Relaxed structures: amorphous Ta55Bi31Ti14 oxide

A learned potential made each cell by melting and quenching, and DFT then relaxed it at 0 K.

A cell of the glass, with its volume free (Bi10O68Ta18Ti4), relaxed in r2SCAN+rVV10:
100
Lattice="11.2963 0 0 0 11.2963 0 0 0 11.2963" pbc="T T T"
O 8.622 2.189 0.168
O 10.784 0.544 0.314
O 7.126 8.43 0.381
Ta 5.78 10.118 0.368
O 7.807 10.836 0.596
O 9.65 4.535 0.695
Ti 3.012 9.145 0.972
O 1.241 10.232 1.006
O 4.039 10.618 1.045
O 6.2 6.222 1.098
O 2.046 2.034 1.25
O 4.691 8.191 1.156
O 3.337 5.417 1.681
Ta 0.721 0.963 1.782
Bi 0.313 4.739 1.868
O 9.976 9.629 1.908
O 10.822 6.83 2.058
Ta 0.303 8.579 2.145
Ti 6.283 7.629 2.228
O 10.837 2.392 2.255
O 2.18 8.205 2.346
O 6.288 9.714 2.329
Bi 8.754 2.876 2.374
Ta 8.225 9.974 2.523
O 8.306 0.647 2.833
O 7.989 7.932 2.904
O 0.78 0.074 3.491
O 10.186 4.681 3.54
Ta 3.476 5.591 3.506
O 6.773 2.396 3.735
O 5.058 7.059 3.661
O 1.636 5.229 3.791
O 4.372 4.06 3.903
O 0.007 8.424 4.022
Bi 9.75 6.819 4.131
O 8.368 10.127 4.418
O 1.479 2.436 4.48
Ta 7.685 0.744 4.759
O 5.907 0.105 4.925
O 3.004 0.021 5.032
O 9.282 1.818 5.07
Ta 5.776 3.205 5.113
Ta 1.33 0.732 5.268
Bi 0.43 4.022 5.384
O 3.4 6.417 5.443
O 6.306 4.907 5.606
Ta 5.018 7.687 5.599
O 6.721 8.498 5.761
O 4.307 2.34 6.029
O 11.084 6.313 6.024
O 3.979 9.1 5.961
O 0.338 10.724 6.239
O 6.992 2.227 6.273
O 9.915 8.616 6.472
Bi 0.757 8.711 6.512
Bi 4.509 11.294 6.485
O 8.132 11.153 6.636
O 2.302 4.27 6.749
Ta 8.204 9.271 6.725
O 0.114 1.962 6.893
O 9.648 4.213 6.994
O 8.241 6.704 6.998
Bi 9.147 1.997 7.224
Ti 3.314 5.771 7.242
O 2.345 1.238 7.313
O 5.08 6.808 7.299
Ta 9.882 5.995 7.495
Ti 3.391 2.896 7.625
Bi 6.645 5.281 7.86
O 4.404 4.467 8.036
O 2.29 6.832 8.246
O 7.95 9.007 8.521
O 4.884 1.971 8.558
Ta 0.904 1.611 8.696
O 10.974 6.999 8.739
O 0.814 9.233 8.809
O 10.586 0.413 9.132
O 2.167 2.982 9.154
O 7.77 0.846 9.34
O 9.165 5.419 9.334
O 7.568 3.391 9.403
O 10.744 2.942 9.54
O 6.785 6.697 9.61
O 1.667 0.288 9.858
Ta 6.127 2.088 9.902
Ta 1.266 7.236 9.887
Bi 8.706 7.851 10.239
O 5.271 9.061 10.161
Ta 9.285 3.803 10.3
O 4.123 5.956 10.315
Ta 0.345 10.23 10.332
O 9.681 9.855 10.362
Ta 9.005 0.394 10.641
O 2.655 8.419 10.652
O 1.287 5.668 10.822
Ta 5.416 7.161 10.813
O 5.7 0.529 10.859
O 5.335 3.305 11.051
Bi 3.278 4.123 11.18
O 0.164 8.282 11.218

A cell of the glass, with its volume free (Bi10O70Ta18Ti5), relaxed in r2SCAN+rVV10:
103
Lattice="11.2464 0 0 0 11.2464 0 0 0 11.2464" pbc="T T T"
O 7.183 0.208 0.162
Ta 0.296 0.782 0.184
O 2.126 9.347 0.398
O 6.264 2.486 0.475
O 9.802 1.246 0.948
O 1.551 2.553 0.852
O 6.77 5.666 0.884
O 10.84 8.351 1.239
Ta 7.968 1.716 1.251
Bi 11.211 3.929 1.448
O 4.269 6.651 1.36
O 3.566 11.155 1.389
Bi 3.876 2.193 1.572
Bi 5.825 8.447 1.661
O 8.361 9.34 1.704
O 9.474 6.178 1.813
O 0.899 0.069 1.912
O 8.334 3.518 2.012
Ta 2.511 9.759 2.392
O 1.309 5.235 2.468
Ta 7.831 5.355 2.469
Ta 9.404 8.05 2.522
O 3.862 4.351 2.609
O 2.12 7.888 2.579
Ta 2.879 6.136 2.742
O 7.761 0.891 2.864
O 4.27 9.332 2.995
O 11.142 2.53 3.091
O 2.737 1.597 3.318
O 5.414 2.257 3.285
O 7.789 7.225 3.274
Ta 0.999 1.127 3.662
O 6.291 5.14 3.662
Ti 4.993 3.782 3.978
O 10.376 8.728 3.987
O 1.645 10.325 4.027
O 8.938 4.851 4.272
O 3.372 6.255 4.545
Bi 8.261 2.286 4.58
O 10.831 0.276 4.947
Bi 5.437 10.895 5.122
Ti 0.041 9.668 5.241
O 1.439 1.949 5.422
O 3.672 3.57 5.36
O 6.415 3.428 5.558
O 0.583 4.652 5.577
O 7.751 0.566 5.739
Ti 9.973 4.839 5.75
O 10.09 2.687 5.859
Bi 7.09 5.688 5.971
O 9.562 6.731 6.149
O 1.235 8.577 6.055
O 5.358 7.427 6.196
Ta 1.949 3.59 6.349
Ti 3.87 6.336 6.346
O 5.031 1.214 6.444
O 3.952 9.844 6.437
O 6.665 9.801 6.501
Ti 11.135 1.374 6.61
O 9.904 9.443 6.634
Ta 5.077 2.981 7.005
O 8.67 4.423 6.985
O 5.125 5.056 6.968
O 1.143 11.023 7.067
O 2.437 5.359 7.203
Ta 8.306 10.794 7.293
Ta 2.228 9.558 7.409
O 3.158 7.606 7.604
O 9.751 0.739 7.74
O 0.786 2.7 7.679
O 3.326 2.999 7.757
Ta 9.706 7.742 7.757
Bi 5.356 8.759 7.879
O 0.054 6.681 8.047
O 8.152 6.67 8.348
O 8.303 9.163 8.394
O 6.059 2.804 8.595
O 7.192 0.228 8.7
Ta 1.809 6.453 8.847
O 1.289 8.72 8.939
O 3.532 9.965 8.91
Bi 9.658 3.301 9.027
O 1.361 4.735 9.465
Bi 2.171 2.795 9.741
O 6.225 5.42 9.688
O 3.672 6.452 9.826
O 10.025 7.981 9.842
Ta 6.446 1.538 10.007
O 8.26 2.287 10.229
O 11.194 2.279 10.218
Ta 7.856 6.206 10.18
O 4.631 0.88 10.269
O 1.942 0.426 10.436
O 9.226 4.959 10.422
O 1.236 6.842 10.719
Bi 8.533 9.778 10.676
O 10.87 10.431 10.661
Ta 3.584 10.561 10.724
Ta 0.433 8.508 10.803
O 7.392 7.88 10.936
O 3.933 3.995 10.991
Ta 4.782 5.577 10.983
O 4.954 9.287 11.17

A cell of the glass, with its volume free (Bi10O70Ta18Ti5), relaxed in r2SCAN+rVV10:
103
Lattice="11.6251 0 0 0 11.6251 0 0 0 11.6251" pbc="T T T"
O 0.894 1.306 0.045
Ta 0.477 3.116 0.19
O 0.53 5.269 0.429
Ta 8.753 6.293 0.411
Bi 7.3 9.508 0.458
O 11.117 10.174 0.489
Bi 4.172 1.784 0.632
O 3.246 6.814 0.842
O 7.039 5.714 0.935
O 3.81 9.547 0.933
O 4.471 4.424 1.126
O 9.488 7.881 1.075
Ta 1.202 11.373 1.179
O 5.929 0.593 1.43
O 6.069 8.157 1.456
O 2.817 0.481 1.773
O 6.642 3.18 1.795
O 9.715 5.321 1.807
O 0.342 3.4 2.049
Ta 4.29 8.04 1.982
Ta 10.945 8.976 1.966
O 11.433 0.624 2.331
Ta 5.917 4.94 2.328
Ta 0.167 5.446 2.337
O 0.172 7.326 2.385
Ta 7.007 1.556 2.598
O 0.955 9.952 2.554
O 8.5 0.293 2.718
O 4.781 6.339 2.99
O 9.594 9.538 3.044
O 8.828 2.631 3.213
O 6.564 10.035 3.399
Ti 10.224 1.187 3.483
O 1.663 5.172 3.487
O 7.456 5.284 3.48
Ti 9.014 4.424 3.608
O 3.879 8.795 3.645
O 4.983 3.979 4.024
O 10.822 5.025 3.968
O 6.013 1.675 4.148
Ta 8.177 10.487 4.142
O 11.182 2.309 4.623
Bi 4.614 10.582 4.604
Ti 0.642 3.814 4.755
O 10.017 11.5 4.762
Bi 3.528 5.297 4.876
Bi 1.059 11.003 4.973
O 11.589 9.191 5.204
O 2.362 3.455 5.287
O 8.89 4.293 5.429
O 8.603 9.196 5.495
O 7.43 11.584 5.533
Ta 5.389 2.794 5.729
O 2.78 10.238 5.899
O 0.184 4.532 6.315
O 5.526 9.791 6.332
Ta 10.215 9.767 6.402
O 4.437 1.43 6.547
Bi 9.137 2.514 6.565
O 4.654 4.313 6.617
O 6.932 2.856 6.747
Bi 9.998 5.928 6.814
O 0.043 11.089 6.924
Ti 6.924 10.699 7.145
O 11.484 2.057 7.547
O 9.24 11.12 7.506
O 10.027 8.34 7.563
Bi 3.054 8.906 7.708
Bi 1.408 3.422 7.985
O 9.551 4.11 7.99
O 6.111 0.233 8.167
Ti 10.715 0.521 8.238
O 8.294 6.475 8.199
O 7.322 9.267 8.341
O 2.53 1.63 8.389
O 11.42 6.267 8.427
Ta 4.278 1.022 8.579
O 1.119 9.16 8.632
O 3.674 10.686 8.676
Bi 6.146 4.386 8.782
Ta 8.574 8.134 9
O 9.369 1.752 9.076
O 5.058 2.618 9.263
O 11.417 11.432 9.673
Ta 9.494 3.435 9.883
O 0.067 3.873 9.882
O 2.12 5.751 9.913
O 3.588 8.421 9.854
O 9.945 9.148 9.931
O 7.721 3.861 10.227
O 4.848 5.373 10.206
Ta 0.285 6.068 10.176
Ta 0.181 9.597 10.171
O 4.06 0.487 10.575
O 9.833 5.615 10.617
Ta 3.911 10.02 10.681
O 7.812 7.686 10.776
O 5.789 9.953 10.756
O 0.337 7.773 10.974
O 1.818 10.372 11.186
Ta 3.418 5.279 11.342
O 2.432 3.54 11.419
O 10.17 2.908 11.602

A cell of the glass, with its volume free (Bi10O68Ta18Ti4), relaxed in r2SCAN+rVV10:
100
Lattice="11.1396 0 0 0 11.1396 0 0 0 11.1396" pbc="T T T"
Bi 6.28 3.865 0.093
O 6.013 6.056 0.297
O 5.923 1.458 0.47
Ta 9.447 9.054 0.645
Ta 10.016 3.717 0.75
Ta 3.726 9.709 1.108
Ta 0.526 6.542 1.249
O 3.158 2.027 1.315
O 8.395 3.59 1.442
Ta 0.851 0.646 1.592
O 10.615 10.532 1.603
O 4.147 8.049 1.831
O 0.029 2.488 1.917
O 2.211 5.469 1.94
O 8.039 9.572 1.946
Ti 4.791 1.697 2.026
Bi 6.639 7.231 2.029
O 2.19 10.434 2.019
O 10.141 7.638 2.072
O 5.634 3.442 2.169
O 10.867 4.978 2.201
O 4.686 10.975 2.325
O 1.498 7.681 2.536
O 8.028 5.788 2.838
Ta 3.154 6.655 3.143
O 5.058 6.101 3.208
O 1.416 1.235 3.478
Bi 1.055 3.592 3.457
Ti 7.663 10.035 3.666
O 4.319 2.053 3.839
O 7.214 0.726 3.875
Bi 10.895 8.541 3.978
Bi 5.427 3.991 4.235
O 6.519 8.683 4.155
Bi 3.147 0.237 4.336
Ta 8.73 5.21 4.442
O 7.643 3.381 4.522
O 3.223 8.067 4.502
O 9.143 9.742 4.52
O 10.285 3.808 4.557
O 2.87 5.389 4.622
O 9.97 6.683 4.758
Ta 7.673 1.658 5.426
O 7.175 5.777 5.359
Bi 5.645 7.287 5.541
O 9.52 1.607 5.602
O 0.958 7.599 5.895
O 1.651 10.228 5.9
O 4.454 9.488 6.235
O 6.009 2.23 6.332
O 0.688 4.869 6.349
Ta 2.551 8.578 6.31
O 3.388 1.141 6.414
O 0.931 2.217 6.359
O 7.248 11.025 6.401
Ta 10.466 3.155 6.457
O 9.325 5.013 6.51
O 3.959 3.882 6.748
Ta 2.549 5.154 6.71
Ti 10.56 6.662 6.765
O 3.411 6.781 6.934
O 9.615 8.052 7.081
O 6.605 8.208 7.267
Ta 5.964 10.004 7.281
Ta 4.517 2.193 7.526
O 8.566 2.907 7.503
Bi 1.538 0.548 7.672
O 10.388 0.912 8.131
O 2.667 8.917 8.202
Bi 9.342 9.982 8.192
O 4.9 0.2 8.27
Ti 8.533 4.776 8.298
O 0.879 6.882 8.296
O 10.806 3.543 8.465
O 2.19 4.691 8.546
O 9.923 5.944 8.64
O 7.019 5.621 8.654
O 0.247 9.598 8.765
O 2.955 2.074 8.885
O 5.609 2.305 9.147
O 6.762 9.946 9.08
Ta 9.371 2.07 9.259
Ta 0.515 5.232 9.381
O 7.843 1.039 9.558
Ta 1.377 8.347 9.586
Bi 6.46 7.383 9.753
Ta 6.02 0.514 9.931
O 8.713 3.841 9.963
O 9.313 10.161 10.339
O 1.581 6.501 10.633
Ta 2.62 2.737 10.665
O 1.086 3.809 10.77
O 4.071 3.84 10.806
O 2.539 9.147 10.848
O 10.143 1.971 10.942
O 4.964 10.286 10.907
O 1.49 0.997 10.994
O 10.444 5.481 11.034
O 8.15 7.791 11.031
O 11.094 8.189 11.068

A cell of the glass, with its volume free (Bi10O70Ta18Ti5), relaxed in r2SCAN+rVV10:
103
Lattice="11.2912 0 0 0 11.2912 0 0 0 11.2912" pbc="T T T"
O 0.102 1.1 0.086
O 7.308 8.254 0.148
O 6.03 2.584 0.162
Ta 8.846 9.265 0.346
O 10.714 3.571 0.528
O 4.353 4.462 0.531
Bi 0.767 7.468 0.517
O 8.108 11.137 0.627
O 9.578 7.483 0.798
O 2.173 9.151 0.84
O 4.766 10.568 0.891
Ta 0.933 10.911 0.887
O 7.63 5.524 1.512
O 2.485 0.453 1.643
O 8.309 2.892 1.676
O 4.5 6.943 1.693
Bi 6.337 3.699 1.991
Ta 4.377 0.629 2.201
Ti 9.955 3.635 2.245
O 4.025 2.493 2.337
O 6.273 1.065 2.376
Bi 2.228 3.697 2.398
O 8.634 9.438 2.356
O 10.238 5.384 2.486
O 0.068 10.472 2.466
Ta 7.756 11.136 2.772
O 0.204 2.739 2.911
Bi 8.814 6.862 3.076
O 9.136 0.768 3.388
Ta 4.648 6.953 3.569
O 3.265 5.401 3.718
O 5.195 8.731 3.803
O 4.258 0.018 3.946
O 6.175 6.039 3.923
O 9.578 3.35 4.277
O 10.276 8.143 4.444
Bi 10.542 10.328 4.437
O 6.982 10.52 4.39
O 2.047 2.878 4.464
O 0.611 5.01 4.717
Ta 11.289 3.174 4.942
O 3.186 7.542 4.904
O 1.259 9.996 4.998
O 9.166 5.847 5.119
Bi 2.607 0.925 5.279
Ta 2.188 5.897 5.289
Ta 5.339 9.915 5.37
Bi 7.366 4.374 5.688
O 0.197 1.332 5.865
Ta 10.067 7.16 6.135
O 0.973 7.268 6.056
O 3.515 10.091 6.074
Ti 2.098 8.899 6.233
O 5.573 0.161 6.512
O 5.503 5.096 6.529
O 8.276 7.611 6.638
O 6.289 2.639 6.734
O 2.912 4.943 6.679
O 5.53 8.591 6.659
O 3.636 2.224 6.764
O 8.871 1.541 6.899
O 10.857 3.527 6.883
O 7.85 10.409 7.209
Ta 7.086 0.945 7.353
Ta 4.575 3.727 7.424
O 10.256 8.742 7.489
O 8.297 4.514 7.562
O 10.658 6.069 7.625
O 3.113 7.925 7.597
Ta 10.629 1.652 7.651
O 1.298 9.783 7.758
Ti 8.142 8.849 7.974
Bi 2.789 0.326 8.517
Ta 4.786 8.209 8.514
O 10.522 0.005 8.631
Ta 9.827 4.68 8.595
O 1.03 1.883 8.769
Bi 2.009 5.977 8.774
O 6.677 8.188 8.864
O 3.245 3.943 9.021
Ta 11.145 9.499 9.025
O 5.537 3.346 9.058
O 4.346 6.375 9.114
O 4.238 10 9.109
O 6.931 0.94 9.165
O 9.911 2.733 9.207
O 0.392 4.547 9.53
O 9.12 9.188 9.646
O 0.611 7.801 9.718
O 9.007 5.567 10.034
O 3.894 1.194 10.199
O 1.874 10.622 10.231
Ta 4.256 3.015 10.442
Ta 0.547 2.836 10.491
O 6.241 5.913 10.694
O 4.39 8.241 10.673
Bi 8.024 1.791 10.879
O 2.45 6.199 10.984
Ti 3.599 9.849 10.999
Ta 4.44 6.308 11.159
Ti 7.875 6.431 11.246
O 10.896 9.659 11.214
O 2.237 3.01 11.267

A cell of the glass, with its volume free (Bi10O68Ta18Ti4), relaxed in r2SCAN+rVV10:
100
Lattice="11.2648 0 0 0 11.2648 0 0 0 11.2648" pbc="T T T"
O 7.356 6.23 0.097
O 0.67 0.591 0.196
O 6.461 2.028 0.311
O 1.511 9.489 0.27
Ta 1.93 2.096 0.363
Ta 3.086 8.225 0.377
O 3.61 2.976 0.543
O 9.527 3.56 0.504
Ta 8.788 5.327 1.053
O 4.524 9.257 1.086
Ta 5.371 3.398 1.191
O 0.816 3.064 1.616
O 7.344 4.039 1.847
O 10.275 10.937 1.789
O 10.664 5.68 1.949
Bi 8.602 2.189 2.004
O 2.574 7.517 1.998
O 2.539 1.107 2.175
O 4.732 4.865 2.262
O 7.129 9.805 2.329
O 8.465 6.561 2.457
O 5.298 7.306 2.692
Bi 0.873 10.202 2.723
O 5.172 2.199 2.759
Ta 5.507 9.212 2.825
Ta 0.401 4.284 2.936
O 2.069 5.211 2.95
O 10.847 8.452 2.931
O 9.815 3.467 3.207
Ta 3.71 6.275 3.175
Ti 3.847 1.143 3.391
Ti 9.975 6.981 3.428
O 4.434 10.707 3.382
Bi 8.958 10.211 3.765
O 8.212 1.113 4.262
O 0.968 3.159 4.451
O 3.478 7.746 4.493
O 11.133 10.915 4.483
Bi 6.203 4.074 4.633
O 10.889 5.681 4.592
O 8.794 7.961 4.566
O 4.41 5.285 4.764
O 6.001 8.871 4.823
O 3.391 1.906 5.108
O 7.503 5.684 5.188
Bi 9.701 3.463 5.68
O 2.246 5.508 5.717
Ta 7.249 7.502 5.69
O 5.92 0.605 5.844
O 3.298 10.215 5.793
Ti 4.167 8.628 5.919
O 8.65 10.372 6.005
Ta 1.896 2.949 6.122
Ta 7.769 0.769 6.186
Ti 0.619 5.835 6.248
O 7.515 2.861 6.261
O 5.419 7.046 6.438
O 0.509 7.641 6.473
O 9.769 1.494 6.608
O 5.614 4.44 6.735
Bi 11.036 11.037 6.651
O 0.326 3.94 6.816
Ta 4.002 5.681 6.756
Bi 4.097 0.565 6.886
O 1.408 1.333 6.887
O 3.143 7.544 7.186
O 3.131 3.839 7.285
O 8.045 7.844 7.265
O 9.031 4.516 7.573
O 5.133 9.756 7.595
Ta 7.174 3.966 7.916
O 7.704 0.639 8.152
O 1.188 5.87 8.22
Ta 1.287 7.901 8.234
O 1.755 9.799 8.276
O 5.942 2.566 8.672
O 6.948 5.674 8.715
O 4.355 5.773 8.709
O 10.856 8.176 8.904
Bi 8.874 7.621 9.447
Ta 5.279 9.612 9.413
O 11.069 10.941 9.436
O 8.126 3.177 9.504
Bi 10.213 3.866 9.63
Ta 7.068 1.496 9.78
Bi 2.554 5.185 9.832
O 6.242 8.089 9.8
O 2.054 7.364 10.048
O 3.518 9.567 10.019
Ta 1.68 10.687 10.019
O 2.769 0.917 10.13
O 6.029 11.129 10.105
Ta 5.824 6.136 10.207
O 1.225 3.265 10.319
O 9.749 5.79 10.567
O 8.789 0.939 10.789
O 5.515 4.407 10.814
O 9.202 9.308 10.876
Ta 10.054 10.91 11.102
O 4.23 6.742 11.169
